Relaxed structures: Pnma SrZnO2(100) on C2/m Gd3BiO3(001)

2 cells of SrZnO2(100) on 3 of Gd3BiO3(001), with [010] along [110]; the film is strained by +3.3% and −0.1% in the plane and −0.9% along its normal. The learned potential PET-MAD placed the film on the substrate, for up to three pairs of terminations. DFT then relaxed up to 6 Å on each side of the interface, with the rest of the substrate held and the rest of the film rigid, and the same atoms of each slab alone.

The interface (18 Bi, 54 Gd, 110 O, 28 Sr and 28 Zn atoms), relaxed in r2SCAN+rVV10:
238
Lattice="-1.9673 6.5978 0 -11.804 0 0 0 0 64" pbc="T T F"
Gd -11.803 1.031 6.689
Gd -7.868 1.031 6.689
Gd -3.934 1.031 6.689
O -9.836 1.95 6.668
O -5.901 1.95 6.668
O -1.966 1.95 6.668
Bi -11.804 5.165 7.427
Bi -7.869 5.165 7.427
Bi -3.934 5.165 7.427
Gd -9.836 2.949 8.639
Gd -5.902 2.949 8.639
Gd -1.967 2.949 8.639
O -11.803 1.729 8.854
O -7.868 1.729 8.854
O -3.934 1.729 8.854
Gd -9.84 6.307 9.909
Gd -5.905 6.307 9.909
Gd -1.971 6.307 9.909
O -9.837 4.032 10.678
O -5.903 4.032 10.678
O -1.968 4.032 10.678
O -11.805 6.43 11.012
O -7.87 6.43 11.012
O -3.935 6.43 11.012
Gd -11.804 4.159 11.84
Gd -7.869 4.159 11.84
Gd -3.935 4.159 11.84
O -11.804 2.176 12.853
O -7.869 2.176 12.853
O -3.935 2.176 12.853
Gd -9.837 1.044 12.95
Gd -5.902 1.044 12.95
Gd -1.967 1.044 12.95
Bi -9.837 5.292 14.143
Bi -5.902 5.292 14.143
Bi -1.967 5.292 14.143
O -9.837 1.715 15.067
O -5.902 1.715 15.067
O -1.967 1.715 15.067
Gd -11.804 2.79 15.39
Gd -7.869 2.79 15.39
Gd -3.935 2.79 15.39
Gd -9.837 0.069 16.631
Gd -5.902 0.069 16.631
Gd -1.967 0.069 16.631
O -11.804 1.144 16.954
O -7.869 1.144 16.954
O -3.935 1.144 16.954
Bi -9.837 4.165 17.878
Bi -5.902 4.165 17.878
Bi -1.967 4.165 17.878
Gd -11.804 1.815 19.071
Gd -7.869 1.815 19.071
Gd -3.935 1.815 19.071
O -9.837 0.683 19.168
O -5.902 0.683 19.168
O -1.967 0.683 19.168
Gd -11.804 5.298 20.181
Gd -7.869 5.298 20.181
Gd -3.935 5.298 20.181
O -11.804 3.002 21.063
O -7.869 3.002 21.063
O -3.935 3.002 21.063
O -9.837 5.502 21.314
O -5.902 5.502 21.314
O -1.967 5.502 21.314
Gd -9.837 3.206 22.195
Gd -5.902 3.206 22.195
Gd -1.967 3.206 22.195
O -9.837 1.223 23.209
O -5.902 1.223 23.209
O -1.967 1.223 23.209
Gd -11.804 0.091 23.306
Gd -7.869 0.091 23.306
Gd -3.935 0.091 23.306
Bi -11.804 4.339 24.499
Bi -7.869 4.339 24.499
Bi -3.935 4.339 24.499
O -11.804 0.762 25.423
O -7.869 0.762 25.423
O -3.935 0.762 25.423
Gd -9.837 1.837 25.746
Gd -5.902 1.837 25.746
Gd -1.967 1.837 25.746
Gd -9.837 5.714 26.987
Gd -5.902 5.714 26.987
Gd -1.967 5.714 26.987
O -9.837 0.191 27.31
O -5.902 0.191 27.31
O -1.967 0.191 27.31
Bi -11.804 3.212 28.234
Bi -7.869 3.212 28.234
Bi -3.935 3.212 28.234
Gd -9.837 0.862 29.427
Gd -5.902 0.862 29.427
Gd -1.967 0.862 29.427
O -9.837 6.328 29.524
O -5.902 6.328 29.524
O -1.967 6.328 29.524
Gd -9.837 4.345 30.537
Gd -5.902 4.345 30.537
Gd -1.967 4.345 30.537
O -5.928 2.023 31.405
O -9.792 2.085 31.361
O -1.971 2.06 31.377
O -11.771 4.434 31.698
O -3.959 4.42 31.67
O -7.874 4.536 31.73
Gd -11.763 2.138 32.49
Gd -3.939 2.17 32.485
Gd -7.898 2.252 32.52
O -13.75 6.55 32.896
O -7.93 0.237 33.616
O -3.901 0.194 33.602
Gd -3.845 5.651 33.601
Gd -11.904 5.617 33.712
Gd -7.882 5.689 33.769
Bi -1.893 3.244 34.691
Bi -5.895 3.288 34.772
Bi -9.891 3.297 34.922
O -3.765 6.277 35.739
Gd -8.084 0.866 35.785
O -11.94 6.46 35.824
Gd -3.732 0.867 35.926
O -7.937 6.562 35.859
Zn -4.555 4.59 36.822
Gd -11.885 0.33 36.901
Zn -2.073 3.353 37.312
Sr -7.684 4.366 37.396
O -4.015 2.763 37.587
O -5.721 6.005 37.653
Sr -5.779 1.05 38.159
O -1.243 1.795 38.191
O -2.416 5.165 38.236
O -7.703 2.276 38.807
O -8.758 5.594 39.049
Sr -2.577 0.032 39.781
Zn -12.237 2.425 39.839
Zn -13.213 5.661 39.874
O -10.814 1.017 40.12
Sr -3.651 3.345 40.053
O -11.809 4.331 40.256
Sr -8.47 0.1 40.443
O -4.96 1.196 40.395
Zn -6.496 2.654 40.407
Sr -9.479 3.41 40.412
O -5.866 4.491 40.451
Zn -7.356 5.78 40.454
O -1.865 2.043 41.211
O -2.844 5.381 41.237
O -7.684 2.12 41.794
O -8.62 5.398 41.855
Sr -11.805 0.817 42.658
Zn -3.083 1.678 42.735
Sr -12.778 4.118 42.697
Zn -4.082 5.009 42.739
O -10.422 3.062 42.924
O -11.405 6.361 42.924
O -4.519 3.062 43.021
O -5.503 6.361 43.021
Zn -8.985 1.696 43.21
Zn -9.969 4.995 43.21
Sr -5.925 0.845 43.282
Sr -6.908 4.143 43.282
O -1.709 2.125 44.136
O -2.693 5.423 44.136
O -7.772 2.084 44.681
O -8.755 5.383 44.681
Sr -2.57 0.06 45.533
Sr -3.553 3.359 45.533
Zn -12.297 2.511 45.605
Zn -13.281 5.81 45.605
O -4.96 1.144 45.79
O -5.943 4.443 45.79
O -10.861 1.143 45.896
O -11.844 4.441 45.896
Zn -6.396 2.513 46.079
Zn -7.38 5.812 46.079
Sr -8.472 0.062 46.151
Sr -9.456 3.361 46.151
O -1.868 2.082 47.004
O -2.851 5.381 47.004
O -7.609 2.125 47.548
O -8.593 5.423 47.548
Sr -11.827 0.844 48.401
Sr -12.811 4.143 48.401
Zn -3.083 1.696 48.474
Zn -4.066 4.995 48.474
O -10.422 3.062 48.662
O -11.405 6.361 48.662
O -4.519 3.062 48.759
O -5.503 6.361 48.759
Zn -8.985 1.696 48.948
Zn -9.969 4.995 48.948
Sr -5.925 0.845 49.02
Sr -6.908 4.143 49.02
O -1.709 2.125 49.874
O -2.693 5.423 49.874
O -7.772 2.084 50.419
O -8.755 5.383 50.419
Sr -2.57 0.06 51.271
Zn -12.297 2.511 51.343
Sr -3.553 3.359 51.271
Zn -13.281 5.81 51.343
O -4.96 1.144 51.528
O -5.943 4.443 51.528
O -10.861 1.143 51.634
O -11.844 4.441 51.634
Zn -6.396 2.513 51.817
Zn -7.38 5.812 51.817
Sr -8.485 0.076 51.926
Sr -9.468 3.375 51.926
O -1.84 2.093 52.745
O -2.824 5.392 52.745
O -7.644 2.129 53.247
O -8.628 5.428 53.247
Sr -11.769 0.862 54.201
Zn -3.039 1.728 54.192
Sr -12.753 4.161 54.201
Zn -4.023 5.026 54.192
O -10.39 3.099 54.433
O -11.373 6.398 54.433
O -4.492 3.087 54.468
O -5.475 6.386 54.468
Sr -5.931 0.848 54.623
Sr -6.915 4.147 54.623
Zn -8.938 1.743 54.834
Zn -9.922 5.042 54.834
O -1.765 2.106 55.694
O -2.748 5.405 55.694
O -7.5 2.174 56.026
O -8.483 5.472 56.026
Sr -2.483 0.095 56.754
Sr -3.466 3.394 56.754
Zn -6.236 2.563 57.303
Zn -7.22 5.862 57.303
O -4.784 1.198 57.379
O -5.768 4.497 57.379

The strained slab of Pnma SrZnO2(100) alone (56 O, 28 Sr and 28 Zn atoms), relaxed in r2SCAN+rVV10:
112
Lattice="-1.9673 6.5978 0 -11.804 0 0 0 0 33.6" pbc="T T F"
O -4.693 3.006 6.708
O -5.676 6.305 6.708
Zn -3.239 1.643 6.784
Zn -4.222 4.942 6.784
Sr -6.011 0.808 7.33
Sr -6.995 4.107 7.33
O -1.983 2.026 8.061
O -2.967 5.325 8.061
O -7.715 2.095 8.379
O -8.698 5.394 8.379
Zn -12.346 2.462 9.253
Zn -13.33 5.761 9.253
Sr -2.567 0.055 9.485
Sr -3.551 3.354 9.485
O -10.89 1.105 9.649
O -4.98 1.116 9.591
O -11.874 4.404 9.649
O -5.963 4.415 9.591
Sr -8.528 0.04 9.89
Zn -6.436 2.476 9.878
Sr -9.512 3.339 9.89
Zn -7.419 5.775 9.878
O -1.826 2.077 10.835
O -2.809 5.376 10.835
O -7.634 2.109 11.321
O -8.618 5.408 11.321
Sr -11.795 0.836 12.159
Sr -12.779 4.135 12.159
Zn -3.058 1.701 12.29
Zn -4.042 5 12.29
O -10.414 3.061 12.444
O -11.397 6.359 12.444
O -4.511 3.061 12.541
O -5.495 6.359 12.541
Zn -8.977 1.695 12.731
Zn -9.961 4.994 12.731
Sr -5.917 0.843 12.803
Sr -6.9 4.142 12.803
O -1.701 2.123 13.657
O -2.685 5.422 13.657
O -7.764 2.082 14.202
O -8.747 5.381 14.202
Sr -2.562 0.058 15.054
Zn -12.289 2.509 15.125
Sr -3.545 3.357 15.054
Zn -13.273 5.808 15.125
O -4.952 1.143 15.311
O -5.935 4.442 15.311
O -10.853 1.141 15.416
O -11.836 4.44 15.416
Zn -6.388 2.511 15.6
Zn -7.372 5.81 15.6
Sr -8.464 0.06 15.671
Sr -9.448 3.359 15.671
O -1.86 2.08 16.524
O -2.843 5.379 16.524
O -7.601 2.123 17.069
O -8.585 5.422 17.069
Sr -11.819 0.842 17.922
Sr -12.803 4.141 17.922
Zn -3.075 1.695 17.994
Zn -4.058 4.993 17.994
O -10.414 3.061 18.183
O -11.397 6.359 18.183
O -4.511 3.061 18.279
O -5.495 6.359 18.279
Sr -5.917 0.843 18.541
Zn -8.977 1.695 18.469
Sr -6.9 4.142 18.541
Zn -9.961 4.994 18.469
O -1.701 2.123 19.395
O -2.685 5.422 19.395
O -7.764 2.082 19.94
O -8.747 5.381 19.94
Sr -2.562 0.058 20.792
Sr -3.545 3.357 20.792
Zn -12.289 2.509 20.863
Zn -13.273 5.808 20.863
O -4.952 1.143 21.049
O -5.935 4.442 21.049
O -10.853 1.141 21.154
O -11.836 4.44 21.154
Zn -6.388 2.511 21.338
Zn -7.372 5.81 21.338
Sr -8.477 0.075 21.446
Sr -9.46 3.373 21.446
O -1.832 2.091 22.266
O -2.816 5.39 22.266
O -7.636 2.127 22.768
O -8.62 5.426 22.768
Sr -11.761 0.861 23.721
Zn -3.031 1.726 23.713
Sr -12.745 4.16 23.721
Zn -4.015 5.025 23.713
O -10.382 3.097 23.954
O -4.484 3.086 23.989
O -11.365 6.396 23.954
O -5.467 6.385 23.989
Sr -5.923 0.846 24.143
Sr -6.907 4.145 24.143
Zn -8.93 1.742 24.355
Zn -9.914 5.041 24.355
O -1.757 2.105 25.214
O -2.74 5.404 25.214
O -7.492 2.172 25.546
O -8.476 5.471 25.546
Sr -2.475 0.094 26.274
Sr -3.458 3.393 26.274
Zn -6.228 2.562 26.824
Zn -7.212 5.86 26.824
O -4.776 1.196 26.9
O -5.76 4.495 26.9

The interface (18 Bi, 54 Gd, 110 O, 28 Sr and 28 Zn atoms), relaxed in r2SCAN+rVV10:
238
Lattice="-1.9673 6.5978 0 -11.804 0 0 0 0 64" pbc="T T F"
Gd -11.803 1.031 6.729
Gd -7.868 1.031 6.729
Gd -3.934 1.031 6.729
O -9.836 1.95 6.707
O -5.901 1.95 6.707
O -1.966 1.95 6.707
Bi -11.804 5.165 7.466
Bi -7.869 5.165 7.466
Bi -3.934 5.165 7.466
Gd -9.836 2.949 8.679
Gd -5.902 2.949 8.679
Gd -1.967 2.949 8.679
O -11.803 1.729 8.894
O -7.868 1.729 8.894
O -3.934 1.729 8.894
Gd -9.84 6.307 9.949
Gd -5.905 6.307 9.949
Gd -1.971 6.307 9.949
O -9.837 4.032 10.718
O -5.903 4.032 10.718
O -1.968 4.032 10.718
O -11.805 6.43 11.052
O -7.87 6.43 11.052
O -3.935 6.43 11.052
Gd -11.804 4.159 11.88
Gd -7.869 4.159 11.88
Gd -3.935 4.159 11.88
O -11.804 2.176 12.893
O -7.869 2.176 12.893
O -3.935 2.176 12.893
Gd -9.837 1.044 12.99
Gd -5.902 1.044 12.99
Gd -1.967 1.044 12.99
Bi -9.837 5.292 14.183
Bi -5.902 5.292 14.183
Bi -1.967 5.292 14.183
O -9.837 1.715 15.107
O -5.902 1.715 15.107
O -1.967 1.715 15.107
Gd -11.804 2.79 15.43
Gd -7.869 2.79 15.43
Gd -3.935 2.79 15.43
Gd -9.837 0.069 16.671
Gd -5.902 0.069 16.671
Gd -1.967 0.069 16.671
O -11.804 1.144 16.994
O -7.869 1.144 16.994
O -3.935 1.144 16.994
Bi -9.837 4.165 17.918
Bi -5.902 4.165 17.918
Bi -1.967 4.165 17.918
Gd -11.804 1.815 19.111
Gd -7.869 1.815 19.111
Gd -3.935 1.815 19.111
O -9.837 0.683 19.208
O -5.902 0.683 19.208
O -1.967 0.683 19.208
Gd -11.804 5.298 20.221
Gd -7.869 5.298 20.221
Gd -3.935 5.298 20.221
O -11.804 3.002 21.103
O -7.869 3.002 21.103
O -3.935 3.002 21.103
O -9.837 5.502 21.354
O -5.902 5.502 21.354
O -1.967 5.502 21.354
Gd -9.837 3.206 22.235
Gd -5.902 3.206 22.235
Gd -1.967 3.206 22.235
O -9.837 1.223 23.248
O -5.902 1.223 23.248
O -1.967 1.223 23.248
Gd -11.804 0.091 23.346
Gd -7.869 0.091 23.346
Gd -3.935 0.091 23.346
Bi -11.804 4.339 24.539
Bi -7.869 4.339 24.539
Bi -3.935 4.339 24.539
O -11.804 0.762 25.463
O -7.869 0.762 25.463
O -3.935 0.762 25.463
Gd -9.837 1.837 25.786
Gd -5.902 1.837 25.786
Gd -1.967 1.837 25.786
Gd -9.837 5.714 27.027
Gd -5.902 5.714 27.027
Gd -1.967 5.714 27.027
O -9.837 0.191 27.35
O -5.902 0.191 27.35
O -1.967 0.191 27.35
Bi -11.804 3.212 28.273
Bi -7.869 3.212 28.273
Bi -3.935 3.212 28.273
Gd -9.837 0.862 29.466
Gd -5.902 0.862 29.466
Gd -1.967 0.862 29.466
O -9.837 6.328 29.564
O -5.902 6.328 29.564
O -1.967 6.328 29.564
Gd -9.837 4.345 30.577
Gd -5.902 4.345 30.577
Gd -1.967 4.345 30.577
O -9.834 2.065 31.384
O -2.014 2.075 31.413
O -5.866 2.038 31.465
O -11.799 4.434 31.698
O -7.845 4.433 31.724
O -3.979 4.431 31.8
Gd -11.821 2.137 32.536
Gd -7.892 2.173 32.454
Gd -3.88 2.196 32.622
O -1.989 6.583 33.063
O -7.852 0.112 33.425
O -3.887 0.147 33.579
Gd -11.908 5.606 33.692
Gd -7.797 5.58 33.698
Gd -3.853 5.653 33.831
Bi -9.865 3.266 34.779
Bi -1.941 3.256 34.999
Bi -5.841 3.319 35.062
Gd -7.845 0.868 35.604
O -7.851 6.444 35.705
O -11.896 6.574 35.73
O -3.858 6.49 35.919
Gd -3.884 0.765 36.159
Gd -11.864 0.835 36.563
Sr -11.324 4.885 37.447
Zn -6.713 3.679 37.531
Zn -8.133 6.104 37.679
O -7.905 0.346 37.779
Sr -9.333 2.164 38.012
O -8.552 4.315 38.114
O -4.396 0.069 38.201
O -11.836 2.493 38.283
O -13.281 6.182 38.394
O -6.586 2.713 39.133
Sr -2.435 4.106 39.886
Sr -1.376 0.765 39.97
Zn -11.148 3.155 40.021
Zn -12.141 6.483 39.97
O -10.755 5.077 40.213
Zn -6.074 6.567 40.159
Zn -5.141 3.172 40.345
Sr -7.271 0.775 40.448
O -9.639 1.808 40.367
O -3.581 1.927 40.413
O -4.625 5.148 40.36
Sr -8.184 4.05 40.572
O -12.507 2.786 41.296
O -13.469 6.082 41.325
O -7.41 6.141 41.621
O -6.386 2.816 41.874
Sr -11.6 4.841 42.723
Sr -10.596 1.537 42.773
Zn -1.917 2.395 42.757
Zn -2.889 5.69 42.777
O -8.212 0.474 42.935
O -9.196 3.773 42.935
O -2.31 0.474 43.032
O -3.293 3.773 43.032
Zn -7.759 2.407 43.221
Zn -8.743 5.706 43.221
Sr -4.699 1.555 43.293
Sr -5.682 4.854 43.293
O -12.287 2.835 44.147
O -13.271 6.134 44.147
O -6.546 2.795 44.692
O -7.529 6.094 44.692
Sr -1.343 0.771 45.544
Sr -2.327 4.07 45.544
Zn -11.071 3.222 45.615
Zn -12.055 6.521 45.615
O -3.734 1.855 45.801
O -4.717 5.154 45.801
O -9.635 1.853 45.907
O -10.619 5.152 45.907
Zn -5.17 3.224 46.09
Zn -6.154 6.523 46.09
Sr -7.246 0.773 46.161
Sr -8.23 4.072 46.161
O -12.446 2.793 47.014
O -13.429 6.092 47.014
O -6.383 2.835 47.559
O -7.367 6.134 47.559
Sr -10.601 1.555 48.412
Sr -11.585 4.854 48.412
Zn -1.857 2.407 48.485
Zn -2.84 5.706 48.485
O -8.212 0.474 48.673
O -9.196 3.773 48.673
O -2.31 0.474 48.77
O -3.293 3.773 48.77
Sr -4.699 1.555 49.031
Zn -7.759 2.407 48.959
Sr -5.682 4.854 49.031
Zn -8.743 5.706 48.959
O -12.287 2.835 49.885
O -13.271 6.134 49.885
O -6.546 2.795 50.43
O -7.529 6.094 50.43
Sr -1.343 0.771 51.282
Sr -2.327 4.07 51.282
Zn -11.071 3.222 51.353
Zn -12.055 6.521 51.353
O -3.734 1.855 51.539
O -4.717 5.154 51.539
O -9.635 1.853 51.645
O -10.619 5.152 51.645
Zn -5.17 3.224 51.828
Zn -6.154 6.523 51.828
Sr -7.258 0.784 51.85
Sr -8.242 4.083 51.85
O -12.457 2.791 52.744
O -13.441 6.09 52.744
O -6.411 2.841 53.249
O -7.394 6.14 53.249
Sr -10.67 1.533 54.145
Sr -11.654 4.832 54.145
O -2.412 0.463 54.333
Zn -1.87 2.427 54.34
O -3.396 3.761 54.333
Zn -2.853 5.726 54.34
O -8.163 0.513 54.533
O -9.147 3.812 54.533
Zn -7.726 2.442 54.605
Zn -8.71 5.741 54.605
Sr -4.661 1.573 54.714
Sr -5.645 4.872 54.714
O -12.201 2.87 55.523
O -13.185 6.169 55.523
O -6.57 2.784 56.171
O -7.553 6.083 56.171
Zn -11.155 3.212 56.976
Zn -12.138 6.511 56.976
Sr -7.41 0.737 57.094
Sr -8.393 4.035 57.094
O -9.716 1.838 57.311
O -10.7 5.137 57.311

The strained slab of Pnma SrZnO2(100) alone (56 O, 28 Sr and 28 Zn atoms), relaxed in r2SCAN+rVV10:
112
Lattice="-1.9673 6.5978 0 -11.804 0 0 0 0 33.6" pbc="T T F"
O -8.436 0.191 6.618
O -9.228 3.97 6.73
Sr -11.655 4.774 6.757
Sr -10.084 1.68 7.194
Zn -8.898 5.999 7.174
Zn -7.522 3.742 7.426
O -12.233 2.801 8.001
O -13.223 6.093 7.99
O -7.542 5.663 8.39
O -6.661 2.648 8.573
Sr -1.324 0.714 9.369
Zn -11.131 3.199 9.548
Sr -2.368 3.99 9.464
Zn -12.074 6.374 9.532
O -3.698 1.747 9.723
O -9.667 1.773 9.719
O -4.639 5.074 9.741
Zn -6.152 6.385 9.72
Zn -5.182 3.128 9.766
O -10.602 5.088 9.833
Sr -7.204 0.731 10.023
Sr -8.252 3.991 10.205
O -12.454 2.718 10.896
O -13.432 6.016 10.893
O -7.374 6.067 11.334
O -6.371 2.762 11.395
Sr -10.6 1.477 12.278
Zn -1.874 2.336 12.342
Sr -11.578 4.791 12.313
Zn -2.862 5.644 12.334
O -8.196 0.416 12.513
O -9.18 3.715 12.513
O -2.294 0.417 12.61
O -3.278 3.716 12.61
Zn -7.743 2.349 12.799
Zn -8.727 5.648 12.799
Sr -4.683 1.498 12.871
Sr -5.667 4.797 12.871
O -12.271 2.778 13.725
O -13.255 6.077 13.725
O -6.53 2.737 14.27
O -7.514 6.036 14.27
Sr -1.328 0.713 15.122
Sr -2.312 4.012 15.122
Zn -11.055 3.164 15.193
Zn -12.039 6.463 15.193
O -3.718 1.798 15.379
O -4.702 5.097 15.379
O -9.619 1.796 15.485
O -10.603 5.095 15.485
Sr -7.231 0.715 15.739
Zn -5.155 3.166 15.668
Sr -8.214 4.014 15.739
Zn -6.138 6.465 15.668
O -12.43 2.735 16.593
O -13.414 6.034 16.593
O -6.368 2.778 17.137
O -7.351 6.077 17.137
Sr -10.586 1.497 17.99
Sr -11.57 4.796 17.99
Zn -1.841 2.349 18.063
Zn -2.825 5.648 18.063
O -8.196 0.416 18.251
O -2.294 0.417 18.348
O -9.18 3.715 18.251
O -3.278 3.716 18.348
Zn -7.743 2.349 18.537
Zn -8.727 5.648 18.537
Sr -4.683 1.498 18.609
Sr -5.667 4.797 18.609
O -12.271 2.778 19.463
O -13.255 6.077 19.463
O -6.53 2.737 20.008
O -7.514 6.036 20.008
Sr -1.328 0.713 20.86
Zn -11.055 3.164 20.932
Sr -2.312 4.012 20.86
Zn -12.039 6.463 20.932
O -3.718 1.798 21.117
O -4.702 5.097 21.117
O -9.619 1.796 21.223
O -10.603 5.095 21.223
Sr -7.242 0.727 21.428
Zn -5.155 3.166 21.406
Sr -8.226 4.026 21.428
Zn -6.138 6.465 21.406
O -12.442 2.734 22.322
O -13.425 6.033 22.322
O -6.395 2.784 22.827
O -7.379 6.083 22.827
Sr -10.655 1.476 23.723
Sr -11.638 4.775 23.723
O -2.396 0.405 23.911
Zn -1.854 2.37 23.918
O -3.38 3.704 23.911
Zn -2.838 5.669 23.918
O -8.148 0.456 24.111
O -9.131 3.755 24.111
Zn -7.711 2.384 24.183
Zn -8.694 5.683 24.183
Sr -4.646 1.516 24.292
Sr -5.629 4.814 24.292
O -12.186 2.812 25.101
O -13.169 6.111 25.101
O -6.554 2.727 25.749
O -7.538 6.026 25.749
Zn -11.139 3.154 26.554
Zn -12.123 6.453 26.554
Sr -7.394 0.679 26.672
Sr -8.378 3.978 26.672
O -9.701 1.781 26.889
O -10.685 5.08 26.889
